Relaxed point defects in Eu6ClF13 (P21/m)

Each is one defect in a periodic cell, named by the atoms that it adds and removes. Nearby atoms may have rearranged, and its site needn't be the most stable one. Unless it was free, the lattice is the bulk crystal's, which may come from another functional.

One interstitial He atom (Cl4Eu24F52He, net moment 160 μB), relaxed in r2SCAN with the lattice free:
81
Lattice="5.6892 -0.011 5.8465 -11.4415 -17.7732 -5.801 28.7147 35.5521 5.7158" pbc="T T T"
F -8.615 -14.779 -4.602
Eu -4.195 -10.299 -2.837
F 0.15 -6.017 -1.663
F 0.163 -2.803 -1.646
F 2.793 -0.107 -1.569
F -2.956 -8.729 -1.347
F -2.828 -5.9 -1.226
Eu -1.138 -4.451 -0.286
Eu 1.402 -1.372 -0.058
Eu 4.416 1.612 -0.098
Eu -1.353 -10.279 0.048
Eu 10.159 7.502 -0.019
Eu 6.908 4.481 0.256
F 12.569 13.095 0.54
F 1.11 -4.78 0.587
F 10.557 11.06 0.637
F -0.96 -6.738 0.702
F 4.981 -2.238 0.675
F 8.585 2.999 1.172
F 8.592 5.981 1.172
F 2.95 0.168 1.301
F 17.313 17.916 1.328
F 5.819 0.143 1.414
F 0.114 -8.964 1.549
F 8.737 8.754 1.479
F 11.626 8.821 1.478
F 5.6 2.89 1.611
F 5.566 6.063 1.627
F 13.579 15.468 1.896
F 2.166 -2.334 1.961
F 13.482 11.099 2.143
F 2.003 -6.685 2.221
Cl 4.265 -4.445 2.437
Cl 15.714 13.27 2.386
Eu 21.452 22.239 2.743
Eu 4.221 -1.407 2.79
Eu 9.936 4.471 2.815
Eu 15.699 16.334 2.765
Eu 18.756 19.272 2.782
Eu 7.253 1.478 2.878
Eu 13.007 7.469 2.944
Eu 9.942 10.361 2.879
Eu 12.989 13.337 2.913
Eu 1.501 -4.434 2.951
Cl 18.705 22.248 3.297
Cl 7.188 4.463 3.36
F 20.942 20.011 3.533
F 9.435 2.253 3.598
F 20.907 24.374 3.714
F 9.391 6.602 3.779
F 17.362 11.769 4.111
F 17.383 14.931 4.075
F 19.89 17.631 4.101
F 5.619 -0.034 4.233
F 17.056 17.713 4.201
F 11.372 9.017 4.318
F 22.881 26.806 4.254
F 14.245 9.03 4.435
F 14.364 14.871 4.534
F 14.363 11.84 4.557
F 18.128 19.969 5.021
F 23.741 24.444 5.008
F 6.635 2.201 5.117
F 12.228 6.66 5.075
F 21.88 22.01 5.125
F 10.359 4.247 5.198
Eu 16.034 13.332 5.465
He 21.337 16.694 5.55
Eu 18.53 16.391 5.686
Eu 21.623 19.417 5.696
Eu 12.778 10.469 5.849
Eu 24.287 28.267 5.767
Eu 24.121 22.259 6.037
F 28.265 33.091 6.695
F 25.795 23.755 6.955
F 20.138 17.948 7.121
F 25.939 26.523 7.264
F 22.795 20.679 7.393
F 22.77 23.835 7.407
Eu 27.126 28.129 8.665
F 31.581 32.623 10.377
